Relaxed structures from a DFT study of these cases:
- (cyclopentadienyl)tris(dimethylamido)hafnium adsorbed on a full inhibitor layer of ethanol (bound by EtOH → C2H5O* + ½ H2; 6.7 per nm²) on bare W(110)
- the reaction HfCp(NMe2)3 → C11H22HfN3* + H* (by C-H scission; HfCp(NMe2)3 = (cyclopentadienyl)tris(dimethylamido)hafnium) at a full inhibitor layer of ethanol (bound by EtOH → C2H5O* + ½ H2; 6.7 per nm²) on bare W(110)
- the reaction [C2H5O]* + HfCp(NMe2)3 → NMe2* + [C2H5O]Hf(C5H5)(NMe2)2 (HfCp(NMe2)3 = (cyclopentadienyl)tris(dimethylamido)hafnium) at a full inhibitor layer of ethanol (bound by EtOH → C2H5O* + ½ H2; 6.7 per nm²) on bare W(110)
- the reaction HfCp(NMe2)3 → Hf(C5H5)(NMe2)2* + NMe2* (HfCp(NMe2)3 = (cyclopentadienyl)tris(dimethylamido)hafnium) at a full inhibitor layer of ethanol (bound by EtOH → C2H5O* + ½ H2; 6.7 per nm²) on bare W(110)
- (cyclopentadienyl)tris(dimethylamido)hafnium adsorbed on a full inhibitor layer of ethanol (bound by EtOH → C2H5O* + ½ H2; 6.7 per nm²), less one molecule per cell, on bare W(110)
- the reaction HfCp(NMe2)3 → C11H22HfN3* + H* (by C-H scission; HfCp(NMe2)3 = (cyclopentadienyl)tris(dimethylamido)hafnium) at a full inhibitor layer of ethanol (bound by EtOH → C2H5O* + ½ H2; 6.7 per nm²), less one molecule per cell, on bare W(110)
- the reaction HfCp(NMe2)3 → Hf(C5H5)(NMe2)2* + NMe2* (HfCp(NMe2)3 = (cyclopentadienyl)tris(dimethylamido)hafnium) at a full inhibitor layer of ethanol (bound by EtOH → C2H5O* + ½ H2; 6.7 per nm²), less one molecule per cell, on bare W(110)
- the reaction [C2H5O]* + HfCp(NMe2)3 → NMe2* + [C2H5O]Hf(C5H5)(NMe2)2 (HfCp(NMe2)3 = (cyclopentadienyl)tris(dimethylamido)hafnium) at a full inhibitor layer of ethanol (bound by EtOH → C2H5O* + ½ H2; 6.7 per nm²), less one molecule per cell, on bare W(110)

They can include metastable forms and reference structures, such as a clean host or a free molecule. Learned potentials proposed many of the starting structures, and made any amorphous part.

A slab (C31H73HfN3O10W84), relaxed in r2SCAN+rVV10 with the first 42 atoms held:
202
Lattice="12.9382 0 0 -5.9863 11.47 0 0 0 32.5" pbc="T T F"
W 3.862 0.273 6
W 11.586 0.819 6
W 6.373 1.365 6
W 1.159 1.912 6
W 8.883 2.458 6
W 3.669 3.004 6
W -1.545 3.55 6
W 6.179 4.096 6
W 0.965 4.643 6
W 8.69 5.189 6
W 3.476 5.735 6
W -1.738 6.281 6
W 5.986 6.827 6
W 0.772 7.374 6
W 8.497 7.92 6
W 3.283 8.466 6
W -1.931 9.012 6
W 5.793 9.558 6
W 0.579 10.104 6
W -4.635 10.651 6
W 3.09 11.197 6
W 0 0 8.235
W 7.724 0.546 8.235
W 2.51 1.092 8.235
W 10.235 1.639 8.235
W 5.021 2.185 8.235
W -0.193 2.731 8.235
W 7.531 3.277 8.235
W 2.317 3.823 8.235
W 10.042 4.37 8.235
W 4.828 4.916 8.235
W -0.386 5.462 8.235
W 7.338 6.008 8.235
W 2.124 6.554 8.235
W -3.09 7.101 8.235
W 4.635 7.647 8.235
W -0.579 8.193 8.235
W 7.145 8.739 8.235
W 1.931 9.285 8.235
W -3.283 9.832 8.235
W 4.441 10.378 8.235
W -0.772 10.924 8.235
W 3.274 8.454 10.445
W 3.86 0.279 10.463
W 11.582 0.819 10.482
W 6.386 1.386 10.469
W 1.163 1.897 10.473
W 8.894 2.467 10.461
W 3.67 3.014 10.481
W -1.522 3.577 10.466
W 6.205 4.118 10.453
W 0.979 4.651 10.465
W 8.695 5.197 10.464
W 3.495 5.748 10.502
W -1.721 6.31 10.471
W 5.995 6.843 10.488
W 0.764 7.359 10.48
W 8.493 7.915 10.485
W -1.94 9.014 10.476
W 5.78 9.544 10.516
W 0.577 10.098 10.471
W -4.645 10.656 10.498
W 3.081 11.198 10.463
W -0.186 2.764 12.538
W 5.123 2.242 12.585
W 10.129 4.413 12.563
W 4.874 4.924 12.615
W 2.177 6.538 12.583
W -3.071 7.076 12.624
W -3.187 9.887 12.628
W 4.301 10.348 12.563
W -0.805 10.957 12.583
W 7.703 0.614 12.654
W 2.457 1.045 12.681
W 10.236 1.7 12.652
W 7.551 3.393 12.694
W 2.357 3.73 12.695
W 7.386 6.07 12.711
W -0.528 8.196 12.716
W 7.129 8.707 12.673
W 1.9 9.329 12.655
W 0.037 0.018 12.79
W -0.341 5.466 12.906
W 4.654 7.729 12.901
H 8.515 1.924 13.753
O 10.977 0.201 14.041
O 5.946 0.767 14.048
O 3.201 5.155 14.04
O -2.283 8.336 14.121
O 2.521 2.332 14.393
O 7.459 4.627 14.414
O 0.712 8.887 14.377
O 7.082 10.01 14.366
O -0.245 5.343 14.842
O 4.599 7.786 14.84
H 9.418 4.938 14.937
H 1.834 7.275 15.02
H 0.814 1.439 15.119
H -4.05 10.621 15.138
C 10.583 0.032 15.417
C 1.53 2.221 15.415
C 8.472 4.608 15.408
C 1.185 8.06 15.438
C -4.895 9.971 15.422
H 3.524 11.278 15.401
C 5.834 0.577 15.469
H 0.969 3.161 15.453
H 5.356 4.58 15.494
C 3.262 5.103 15.485
C -2.266 7.925 15.502
H -4.524 8.947 15.482
H 5.907 6.414 15.618
H -1.562 7.096 15.565
H 6.468 8.065 15.615
H 4.78 0.734 15.725
H 4.267 3.209 15.685
H 8.609 3.573 15.742
H -1.094 3.686 15.679
H -3.258 7.536 15.74
H 0.112 11.005 15.662
H 10.253 2.109 15.846
H 2.298 4.727 15.828
H 3.373 6.135 15.814
C 5.587 7.442 15.789
H 5.127 10.627 15.796
C -0.949 4.749 15.901
H 0.34 7.547 15.899
H 7.791 1.308 15.973
H 6.533 2.553 15.972
C 4.419 4.253 15.951
H -1.953 5.183 15.966
H 2.846 9.296 15.986
H 11.906 1.575 16.14
C 10.86 1.278 16.216
C 6.746 1.512 16.222
H -0.848 9.356 16.238
H 8.03 6.536 16.257
C 1.951 8.878 16.448
C -1.866 9.036 16.442
H -2.517 9.904 16.356
C 8.149 5.503 16.583
H 2.707 0.969 16.72
C 2.125 1.894 16.768
C 7.487 10.387 16.768
H -5.838 11.403 16.75
H 1.339 9.689 16.852
H 4.52 4.34 17.04
H 2.772 2.69 17.134
H 7.225 5.194 17.075
H 6.693 9.718 17.1
C -0.253 4.939 17.237
C 5.112 7.623 17.22
H 10.624 1.097 17.27
H 6.608 1.365 17.298
H 0.737 4.479 17.252
H 8.953 5.453 17.322
H 2.259 8.248 17.285
H 4.756 8.641 17.389
H 1.324 1.751 17.497
H -0.136 6 17.472
H 4.298 6.943 17.477
H -1.914 8.665 17.47
H -4.647 10.347 17.509
H 5.943 7.43 17.904
H -0.853 4.479 18.027
H 8.601 0.054 18.059
H -0.522 10.795 18.217
H 4.519 1.559 18.343
H 9.115 2.611 18.259
H 6.583 3.439 18.503
H 4.049 10.436 18.568
C 3.219 11.08 18.839
C 8.656 2.985 19.162
C 7.32 3.425 19.291
C -0.339 10.811 19.303
C 4.643 1.486 19.435
H 0.548 10.209 19.502
N 5.811 0.703 19.787
H 3.725 1.026 19.828
H 4.704 2.498 19.838
H -1.204 10.323 19.778
N 2.89 11.274 20.122
C 9.281 3.096 20.431
C 7.11 3.809 20.635
Hf 7.52 1.324 20.709
H 10.307 2.839 20.655
H 3.626 9.435 20.837
H 4.736 10.802 21.036
H 6.191 4.189 21.056
C 3.681 10.504 21.077
C 8.323 3.605 21.341
H 3.306 10.658 22.087
H 5.306 0.033 22.442
H 8.483 3.812 22.389
N 7.216 0.866 22.672
C 6.011 0.287 23.234
H 9.093 1.591 23.3
C 8.162 1.197 23.718
H 0.251 10.841 23.801
H 5.514 0.98 23.929
H 8.422 0.31 24.314
H 7.761 1.949 24.416

A slab (C20H50O10W84), relaxed in r2SCAN+rVV10 with the first 42 atoms held:
164
Lattice="12.9382 0 0 -5.9863 11.47 0 0 0 25" pbc="T T F"
W 3.862 0.273 6
W 11.586 0.819 6
W 6.373 1.365 6
W 1.159 1.912 6
W 8.883 2.458 6
W 3.669 3.004 6
W -1.545 3.55 6
W 6.179 4.096 6
W 0.965 4.643 6
W 8.69 5.189 6
W 3.476 5.735 6
W -1.738 6.281 6
W 5.986 6.827 6
W 0.772 7.374 6
W 8.497 7.92 6
W 3.283 8.466 6
W -1.931 9.012 6
W 5.793 9.558 6
W 0.579 10.104 6
W -4.635 10.651 6
W 3.09 11.197 6
W 0 0 8.235
W 7.724 0.546 8.235
W 2.51 1.092 8.235
W 10.235 1.639 8.235
W 5.021 2.185 8.235
W -0.193 2.731 8.235
W 7.531 3.277 8.235
W 2.317 3.823 8.235
W 10.042 4.37 8.235
W 4.828 4.916 8.235
W -0.386 5.462 8.235
W 7.338 6.008 8.235
W 2.124 6.554 8.235
W -3.09 7.101 8.235
W 4.635 7.647 8.235
W -0.579 8.193 8.235
W 7.145 8.739 8.235
W 1.931 9.285 8.235
W -3.283 9.832 8.235
W 4.441 10.378 8.235
W -0.772 10.924 8.235
W 3.274 8.456 10.445
W 3.862 0.281 10.466
W 11.585 0.818 10.479
W 6.39 1.39 10.469
W 1.163 1.895 10.474
W 8.893 2.469 10.453
W 3.67 3.015 10.482
W -1.524 3.574 10.471
W 6.205 4.12 10.455
W 0.977 4.651 10.465
W 8.694 5.194 10.464
W 3.492 5.749 10.5
W -1.723 6.309 10.471
W 5.993 6.843 10.487
W 0.761 7.36 10.481
W 8.493 7.915 10.483
W -1.938 9.015 10.477
W 5.78 9.542 10.515
W 0.576 10.097 10.473
W -4.641 10.654 10.498
W 3.085 11.201 10.462
W -0.185 2.76 12.54
W 7.715 0.636 12.629
W 10.198 1.683 12.649
W 5.129 2.257 12.585
W 10.12 4.396 12.564
W 4.86 4.935 12.614
W 2.176 6.537 12.581
W -3.072 7.072 12.622
W -3.183 9.886 12.625
W 4.306 10.354 12.562
W -0.804 10.958 12.587
W 2.46 1.046 12.679
W 7.566 3.373 12.701
W 2.347 3.73 12.697
W 7.377 6.064 12.702
W -0.533 8.193 12.716
W 7.128 8.702 12.668
W 1.9 9.322 12.654
W 0.036 0.016 12.791
W -0.349 5.464 12.905
W 4.656 7.731 12.904
O 10.979 0.216 14.045
O 5.982 0.786 14.032
O 3.18 5.156 14.044
O -2.292 8.327 14.126
O 2.533 2.329 14.387
O 7.488 4.613 14.411
O 0.712 8.892 14.376
O 7.083 10.004 14.359
O -0.249 5.335 14.838
O 4.622 7.782 14.841
H 9.409 5.082 14.948
H 1.787 7.256 15.036
H 0.823 1.454 15.134
H -4.047 10.615 15.125
C 1.566 2.211 15.431
C 8.513 4.613 15.397
C 1.173 8.071 15.447
C -4.891 9.966 15.412
H 3.517 11.221 15.371
C 4.583 11.468 15.412
C 5.878 0.642 15.461
H 1.029 3.161 15.509
H 5.352 4.609 15.467
C 3.257 5.112 15.488
C -2.271 7.93 15.512
H -4.521 8.941 15.47
H 8.762 3.574 15.634
H 5.925 6.412 15.63
H -1.566 7.102 15.581
H 6.488 8.062 15.622
H 4.827 0.807 15.717
H 4.28 3.229 15.67
H -1.069 3.66 15.672
H 0.16 11.078 15.688
H 2.3 4.73 15.845
H 3.364 6.145 15.812
C 5.606 7.442 15.795
H -3.263 7.542 15.762
H 5.129 10.596 15.772
H 7.837 1.391 15.912
H 10.216 2.063 15.862
H 6.582 2.636 15.852
C 4.425 4.273 15.939
C -0.936 4.725 15.899
H 0.317 7.596 15.927
H -1.945 5.146 15.973
H 2.885 9.247 15.953
C 6.796 1.612 16.16
H -0.865 9.404 16.184
C 10.795 1.224 16.257
H 11.844 1.522 16.271
C 1.979 8.88 16.433
C -1.866 9.059 16.43
H -2.543 9.908 16.357
H 7.945 6.413 16.457
H 2.741 0.894 16.671
C 8.124 5.356 16.658
H -5.83 11.398 16.736
C 2.192 1.834 16.758
H 1.403 9.724 16.821
C 7.492 10.381 16.756
H 4.544 4.356 17.025
H 2.874 2.601 17.122
H 7.223 4.931 17.107
H 6.696 9.714 17.084
H 6.666 1.531 17.242
H 0.758 4.466 17.243
C -0.234 4.921 17.23
C 5.123 7.628 17.222
H 10.475 1.026 17.284
H 2.268 8.251 17.278
H 8.936 5.277 17.386
H 4.784 8.651 17.396
H 1.407 1.699 17.507
H -0.121 5.982 17.462
H 4.299 6.958 17.469
H -1.869 8.7 17.463
H -4.646 10.339 17.5
H 5.945 7.417 17.912
H -0.826 4.46 18.026

A slab (C31H73HfN3O10W84, net moment 1 μB), relaxed in r2SCAN+rVV10 with the first 42 atoms held:
202
Lattice="12.9382 0 0 -5.9863 11.47 0 0 0 32.5" pbc="T T F"
W 3.862 0.273 6
W 11.586 0.819 6
W 6.373 1.365 6
W 1.159 1.912 6
W 8.883 2.458 6
W 3.669 3.004 6
W -1.545 3.55 6
W 6.179 4.096 6
W 0.965 4.643 6
W 8.69 5.189 6
W 3.476 5.735 6
W -1.738 6.281 6
W 5.986 6.827 6
W 0.772 7.374 6
W 8.497 7.92 6
W 3.283 8.466 6
W -1.931 9.012 6
W 5.793 9.558 6
W 0.579 10.104 6
W -4.635 10.651 6
W 3.09 11.197 6
W 0 0 8.235
W 7.724 0.546 8.235
W 2.51 1.092 8.235
W 10.235 1.639 8.235
W 5.021 2.185 8.235
W -0.193 2.731 8.235
W 7.531 3.277 8.235
W 2.317 3.823 8.235
W 10.042 4.37 8.235
W 4.828 4.916 8.235
W -0.386 5.462 8.235
W 7.338 6.008 8.235
W 2.124 6.554 8.235
W -3.09 7.101 8.235
W 4.635 7.647 8.235
W -0.579 8.193 8.235
W 7.145 8.739 8.235
W 1.931 9.285 8.235
W -3.283 9.832 8.235
W 4.441 10.378 8.235
W -0.772 10.924 8.235
W 3.274 8.455 10.445
W 3.86 0.279 10.464
W 11.582 0.819 10.483
W 6.386 1.386 10.469
W 1.163 1.897 10.472
W 8.894 2.467 10.461
W 3.67 3.014 10.481
W -1.522 3.577 10.467
W 6.206 4.119 10.453
W 0.979 4.651 10.464
W 8.695 5.196 10.464
W 3.495 5.748 10.503
W -1.721 6.309 10.471
W 5.995 6.843 10.488
W 0.763 7.359 10.481
W 8.493 7.915 10.484
W -1.94 9.014 10.476
W 5.779 9.544 10.516
W 0.577 10.098 10.471
W -4.644 10.655 10.497
W 3.08 11.198 10.464
W -0.186 2.764 12.537
W 5.123 2.243 12.585
W 10.13 4.412 12.563
W 4.873 4.926 12.616
W 2.176 6.537 12.583
W -3.072 7.076 12.623
W -3.187 9.886 12.626
W 4.302 10.348 12.564
W -0.805 10.957 12.584
W 7.702 0.614 12.655
W 2.457 1.046 12.68
W 10.233 1.701 12.653
W 7.55 3.392 12.695
W 2.356 3.73 12.695
W 7.384 6.07 12.711
W -0.528 8.196 12.715
W 7.129 8.706 12.672
W 1.901 9.327 12.656
W 0.038 0.019 12.788
W -0.341 5.466 12.909
W 4.654 7.729 12.902
H 8.513 1.923 13.756
O 10.976 0.203 14.042
O 5.944 0.769 14.047
O 3.199 5.154 14.041
O -2.282 8.335 14.12
O 2.517 2.329 14.392
O 7.461 4.63 14.412
O 0.711 8.883 14.375
O 7.084 10.011 14.363
O -0.254 5.337 14.841
O 4.603 7.781 14.839
H 9.422 4.942 14.932
H 1.823 7.267 15.025
H 0.819 1.415 15.116
H -4.048 10.624 15.132
C 10.583 0.021 15.418
C 1.522 2.21 15.41
H 0.946 3.142 15.439
C 8.476 4.609 15.404
C 1.18 8.059 15.44
C -4.89 9.972 15.417
H 3.523 11.269 15.4
C 5.825 0.582 15.47
H 5.35 4.583 15.503
C 3.255 5.102 15.486
C -2.264 7.926 15.502
H -4.516 8.948 15.472
H 5.915 6.412 15.613
H -1.559 7.099 15.564
H 6.47 8.065 15.616
H 4.77 0.741 15.72
H 4.263 3.21 15.692
H 8.616 3.573 15.735
H -1.118 3.688 15.68
H -3.256 7.534 15.74
H 0.101 11.011 15.666
H 2.29 4.723 15.825
H 3.362 6.133 15.817
C 5.592 7.438 15.788
H 5.126 10.613 15.787
H 10.244 2.091 15.882
C -0.958 4.749 15.905
H 0.332 7.553 15.903
H 7.78 1.303 15.996
H 6.532 2.559 15.961
C 4.412 4.255 15.957
H -1.955 5.196 15.978
H 2.85 9.283 15.984
H 11.905 1.563 16.143
C 10.862 1.259 16.23
C 6.733 1.519 16.226
H -0.85 9.361 16.235
H 8.037 6.535 16.262
C 1.95 8.876 16.446
C -1.866 9.037 16.44
H -2.521 9.904 16.355
C 8.153 5.499 16.583
H 2.713 0.986 16.728
C 2.115 1.9 16.767
H 1.344 9.695 16.842
C 7.494 10.379 16.765
H -5.835 11.394 16.753
H 4.508 4.343 17.046
H 2.746 2.71 17.131
H 7.229 5.188 17.072
H 6.703 9.706 17.095
H 0.731 4.45 17.246
C -0.25 4.927 17.236
C 5.115 7.615 17.218
H 10.644 1.063 17.284
H 6.577 1.385 17.301
H 8.956 5.444 17.323
H 2.25 8.25 17.29
H 4.765 8.635 17.389
H 1.313 1.748 17.494
H -0.115 5.986 17.47
H 4.297 6.938 17.47
H -1.912 8.668 17.469
H -4.639 10.339 17.505
H 5.943 7.415 17.903
H -0.854 4.478 18.03
H 8.604 0.058 18.09
H -0.671 10.939 18.137
H 9.006 2.575 18.176
H 4.434 1.716 18.43
H 6.509 3.473 18.524
H 3.96 10.351 18.654
C 3.155 11.039 18.891
C 8.596 2.964 19.097
C -0.443 10.883 19.213
C 7.278 3.442 19.28
H 0.446 10.264 19.338
C 4.579 1.561 19.51
H -1.293 10.369 19.689
N 5.74 0.736 19.779
H 3.661 1.087 19.889
H 4.663 2.539 19.986
N 2.774 11.248 20.179
C 9.277 3.068 20.335
H 10.3 2.775 20.519
C 7.138 3.838 20.628
Hf 7.463 1.331 20.694
H 3.211 9.33 20.942
H 6.247 4.241 21.088
C 3.445 10.382 21.142
H 4.534 10.499 21.083
C 8.375 3.606 21.283
H 3.121 10.62 22.154
H 8.585 3.811 22.321
H 5.186 0.156 22.444
N 7.12 0.934 22.664
C 5.898 0.4 23.232
H 9.018 1.608 23.283
C 8.073 1.257 23.706
H 0.111 10.956 23.811
H 5.421 1.117 23.918
H 8.301 0.373 24.32
H 7.697 2.035 24.388

A slab (C29H68HfN3O9W84), relaxed in r2SCAN+rVV10 with the first 42 atoms held:
194
Lattice="12.9382 0 0 -5.9863 11.47 0 0 0 30" pbc="T T F"
W 3.862 0.273 6
W 11.586 0.819 6
W 6.373 1.365 6
W 1.159 1.912 6
W 8.883 2.458 6
W 3.669 3.004 6
W -1.545 3.55 6
W 6.179 4.096 6
W 0.965 4.643 6
W 8.69 5.189 6
W 3.476 5.735 6
W -1.738 6.281 6
W 5.986 6.827 6
W 0.772 7.374 6
W 8.497 7.92 6
W 3.283 8.466 6
W -1.931 9.012 6
W 5.793 9.558 6
W 0.579 10.104 6
W -4.635 10.651 6
W 3.09 11.197 6
W 0 0 8.235
W 7.724 0.546 8.235
W 2.51 1.092 8.235
W 10.235 1.639 8.235
W 5.021 2.185 8.235
W -0.193 2.731 8.235
W 7.531 3.277 8.235
W 2.317 3.823 8.235
W 10.042 4.37 8.235
W 4.828 4.916 8.235
W -0.386 5.462 8.235
W 7.338 6.008 8.235
W 2.124 6.554 8.235
W -3.09 7.101 8.235
W 4.635 7.647 8.235
W -0.579 8.193 8.235
W 7.145 8.739 8.235
W 1.931 9.285 8.235
W -3.283 9.832 8.235
W 4.441 10.378 8.235
W -0.772 10.924 8.235
W 3.867 0.275 10.488
W 11.576 0.805 10.489
W 6.367 1.383 10.478
W 1.158 1.909 10.458
W 8.883 2.466 10.458
W 3.672 3.012 10.489
W -1.546 3.543 10.48
W 6.182 4.094 10.48
W 0.962 4.645 10.465
W 8.702 5.192 10.485
W 3.492 5.77 10.466
W -1.728 6.293 10.473
W 6.001 6.837 10.46
W 0.767 7.374 10.48
W 8.506 7.905 10.469
W 3.288 8.485 10.472
W -1.929 9.007 10.478
W 5.768 9.523 10.523
W 0.571 10.09 10.464
W -4.647 10.636 10.455
W 3.093 11.191 10.482
W 7.711 0.579 12.518
W 0.07 0.046 12.61
W 2.423 1.011 12.595
W -0.247 2.682 12.644
W 2.398 3.847 12.625
W 10.061 4.379 12.566
W 4.831 4.947 12.559
W 2.144 6.504 12.562
W 7.117 8.651 12.598
W -3.228 9.846 12.637
W 10.251 1.679 12.712
W 7.47 3.268 12.701
W -0.317 5.458 12.701
W 7.377 6.032 12.673
W -3.083 7.101 12.69
W -0.539 8.143 12.671
W 1.926 9.344 12.675
W -0.83 10.938 12.667
W 5.078 2.169 12.794
W 4.32 10.402 12.758
W 4.588 7.629 12.887
O 3.086 2.377 14.029
O 6.314 10.077 13.996
O 0.026 3.994 14.281
O 7.256 4.698 14.323
O -3.464 8.581 14.314
O 0.672 8.832 14.326
O 10.32 0.366 14.358
O 5.131 0.689 14.39
O 4.573 7.609 14.808
H 1.356 7.06 15.142
H 8.531 0.005 15.298
H -1.765 3.782 15.273
H -1.695 9.013 15.294
H 0.687 11.131 15.25
H 6.76 1.427 15.415
C 2.806 2.262 15.439
H 9.045 4.626 15.355
H 5.03 5.685 15.376
C 6.523 9.902 15.424
C 6.086 0.563 15.451
H 1.715 2.272 15.534
C -0.69 3.825 15.504
C 7.997 4.927 15.519
C 0.961 8.039 15.474
C -2.765 8.898 15.518
H 7.243 9.084 15.54
C 9.568 0.234 15.558
H 8.005 6.005 15.71
H -4.916 11.414 15.695
H 12.347 0.526 15.849
H 3.181 1.289 15.757
H 9.339 2.344 15.829
C 4.54 6.589 15.771
H 5.571 9.567 15.834
H -0.412 2.851 15.928
H 3.008 4.346 15.862
H 2.879 8.902 15.873
H -3.125 9.878 15.86
H 4.519 3.434 15.972
H -0.641 5.9 15.972
H 3.488 6.329 15.951
H 0.013 7.843 15.988
H 3.972 10.838 16.103
C 7.028 11.163 16.073
C 3.447 3.401 16.184
H -2.687 6.86 16.19
C 9.653 1.476 16.412
C 1.937 8.727 16.397
H 7.313 3.116 16.466
C -0.382 4.956 16.452
C -2.991 7.837 16.571
C 7.382 4.182 16.684
H 0.68 4.979 16.712
C 5.43 0.436 16.809
H 10.669 1.645 16.774
H 1.539 9.678 16.758
H -1.255 11.066 16.824
H 6.38 4.552 16.898
H 6.265 7.2 16.915
H -4.045 7.782 16.856
H 4.897 1.338 17.107
C 5.197 7.026 17.061
H 7.077 11.023 17.157
H 8.994 1.376 17.28
H 3.301 3.283 17.26
H 2.134 8.088 17.262
H -0.97 4.861 17.368
H 4.746 7.948 17.432
H -2.403 8.061 17.466
H 6.201 0.244 17.561
H 7.998 4.308 17.58
H 1.558 1.566 17.725
H 5.077 6.256 17.828
H 5.039 10.238 18.086
H -3.725 10.494 18.156
H 7.142 8.837 18.304
C 2.051 1.193 18.61
H -0.021 2.905 18.63
C -3.568 11.317 18.838
H 11.17 2.998 18.864
C 5.093 10.395 19.175
C -0.799 3.004 19.386
C 7.034 9.018 19.385
H 4.666 11.376 19.39
H 4.456 9.628 19.64
C 2.42 1.948 19.75
N 6.454 10.314 19.664
H 6.407 8.206 19.783
H 8.024 8.919 19.84
H 2.257 3.006 19.891
H -0.695 3.998 19.851
C -2.982 11.236 20.121
N -0.728 1.943 20.366
Hf 0.564 0.367 20.505
H -2.606 10.342 20.596
C 3.007 1.066 20.685
H 10.148 2.045 20.832
C 11.13 2.094 21.329
H 3.387 1.331 21.66
H 11.181 3.067 21.84
H 11.17 1.308 22.084
H 6.567 9.427 22.299
N -5.521 11.331 22.479
H 1.27 1.723 23.045
C 6.965 10.09 23.068
C 0.978 0.765 23.487
H 7.779 9.564 23.592
H 6.17 10.266 23.809
H 1.856 0.354 24.01
H 0.217 0.982 24.251

A slab (C29H68HfN3O9W84), relaxed in r2SCAN+rVV10 with the first 42 atoms held:
194
Lattice="12.9382 0 0 -5.9863 11.47 0 0 0 30" pbc="T T F"
W 3.862 0.273 6
W 11.586 0.819 6
W 6.373 1.365 6
W 1.159 1.912 6
W 8.883 2.458 6
W 3.669 3.004 6
W -1.545 3.55 6
W 6.179 4.096 6
W 0.965 4.643 6
W 8.69 5.189 6
W 3.476 5.735 6
W -1.738 6.281 6
W 5.986 6.827 6
W 0.772 7.374 6
W 8.497 7.92 6
W 3.283 8.466 6
W -1.931 9.012 6
W 5.793 9.558 6
W 0.579 10.104 6
W -4.635 10.651 6
W 3.09 11.197 6
W 0 0 8.235
W 7.724 0.546 8.235
W 2.51 1.092 8.235
W 10.235 1.639 8.235
W 5.021 2.185 8.235
W -0.193 2.731 8.235
W 7.531 3.277 8.235
W 2.317 3.823 8.235
W 10.042 4.37 8.235
W 4.828 4.916 8.235
W -0.386 5.462 8.235
W 7.338 6.008 8.235
W 2.124 6.554 8.235
W -3.09 7.101 8.235
W 4.635 7.647 8.235
W -0.579 8.193 8.235
W 7.145 8.739 8.235
W 1.931 9.285 8.235
W -3.283 9.832 8.235
W 4.441 10.378 8.235
W -0.772 10.924 8.235
W 3.869 0.28 10.495
W 11.578 0.802 10.486
W 6.368 1.385 10.475
W 1.161 1.911 10.461
W 8.883 2.464 10.455
W 3.668 3.017 10.487
W -1.544 3.539 10.474
W 6.182 4.1 10.48
W 0.96 4.649 10.464
W 8.691 5.181 10.47
W 3.491 5.775 10.465
W -1.721 6.303 10.47
W 6 6.846 10.474
W 0.775 7.38 10.476
W 8.504 7.903 10.463
W 3.289 8.488 10.473
W -1.92 9.018 10.488
W 5.768 9.526 10.519
W 0.569 10.085 10.476
W -4.643 10.641 10.455
W 3.091 11.19 10.484
W 7.718 0.594 12.523
W 0.08 0.037 12.614
W 2.438 1.011 12.609
W -0.247 2.666 12.639
W 2.388 3.867 12.616
W 10.075 4.368 12.555
W 4.83 4.966 12.551
W 2.134 6.533 12.558
W -3.091 7.048 12.621
W 7.143 8.663 12.618
W -3.213 9.841 12.63
W 10.263 1.675 12.712
W 7.472 3.282 12.705
W -0.322 5.457 12.695
W 7.397 6.045 12.698
W -0.556 8.137 12.749
W 1.903 9.348 12.683
W -0.783 11.013 12.671
W 5.078 2.207 12.786
W 4.333 10.391 12.765
W 4.578 7.636 12.893
O 3.101 2.413 14.018
O 6.298 10.086 14.003
O -2.414 8.381 14.108
O 0.068 3.986 14.261
O 7.359 4.692 14.346
O 10.297 0.356 14.356
O 5.162 0.752 14.413
O 0.644 8.885 14.368
O 4.548 7.612 14.831
H 6.987 1.344 15.161
H 1.467 7.157 15.169
H -1.705 3.792 15.287
H 9.174 4.466 15.307
H 2.565 11.381 15.342
C 6.164 0.663 15.429
C 2.856 2.418 15.441
H 5.266 5.754 15.354
C 6.515 9.947 15.43
H 0.564 11.111 15.41
C -0.625 3.781 15.492
C 8.169 4.874 15.504
C 0.957 8.078 15.504
C -2.677 8.253 15.512
C 9.577 0.21 15.573
H 1.771 2.367 15.563
H -3.754 8.074 15.622
H 7.289 9.181 15.557
H 0.974 0.071 15.682
H 2.959 4.554 15.658
H 8.297 5.949 15.677
C 5.227 6.779 15.744
H 12.223 0.565 15.792
H 3.301 1.506 15.839
H 9.256 2.312 15.781
H 6.274 7.11 15.828
H 5.587 9.553 15.846
H -2.793 10.369 15.839
H -0.379 2.774 15.851
H 4.504 3.728 15.856
H -2.148 7.362 15.867
H 0.012 7.772 15.963
C 3.434 3.658 16.069
H -0.507 5.821 16.103
H 2.785 9.043 16.051
H -1.184 9.688 16.089
H 4.043 10.854 16.133
C 6.941 11.248 16.056
C -2.249 9.505 16.235
C 9.612 1.478 16.39
H 7.323 3.163 16.493
C -0.252 4.839 16.502
C 1.814 8.825 16.496
H 10.622 1.707 16.735
C 7.528 4.211 16.703
H 0.818 4.823 16.721
C 5.646 0.99 16.814
H 1.336 9.755 16.814
H 5.31 2.022 16.899
H 6.587 4.698 16.96
H 3.521 6.441 17.016
H 4.824 0.332 17.1
C 4.546 6.808 17.097
H 6.98 11.145 17.145
H 3.284 3.631 17.151
H 8.967 1.378 17.267
H -2.45 9.41 17.306
H -0.806 4.689 17.432
H 1.972 8.205 17.381
H 6.456 0.843 17.535
H 4.515 7.822 17.496
H 8.195 4.265 17.569
H 0.743 2.27 17.716
H 2.274 0.077 17.805
H 5.083 6.176 17.81
H 7.753 9.087 18.023
H 5.359 9.804 18.198
C 1.424 2.008 18.513
C 2.235 0.85 18.557
H -1.053 2.976 18.939
C 7.812 9.251 19.113
H 10.236 2.49 19.336
C 5.534 9.933 19.278
H -4.089 9.497 19.357
H 7.579 8.289 19.592
N 6.91 10.293 19.556
H 4.852 10.707 19.633
C 1.661 2.754 19.693
C 2.963 0.873 19.767
C 11.217 2.74 19.766
H 5.263 8.982 19.76
H 1.184 3.686 19.96
H 3.664 0.122 20.105
Hf 0.533 0.581 20.422
H -1.859 3.653 20.367
C 2.609 2.051 20.47
N 11.733 1.649 20.563
H 9.817 1.018 21.205
H 2.993 2.351 21.433
C 10.788 1.327 21.621
H 7.668 9.37 22.083
H 11.163 0.516 22.246
H 10.597 2.198 22.267
N -5.156 11.443 22.347
C -5.059 10.098 22.867
H 0.957 1.972 22.993
H -4.059 9.885 23.275
C 1.08 0.956 23.38
H 7.16 9.933 23.684
H 2.096 0.876 23.799
H 0.374 0.843 24.216
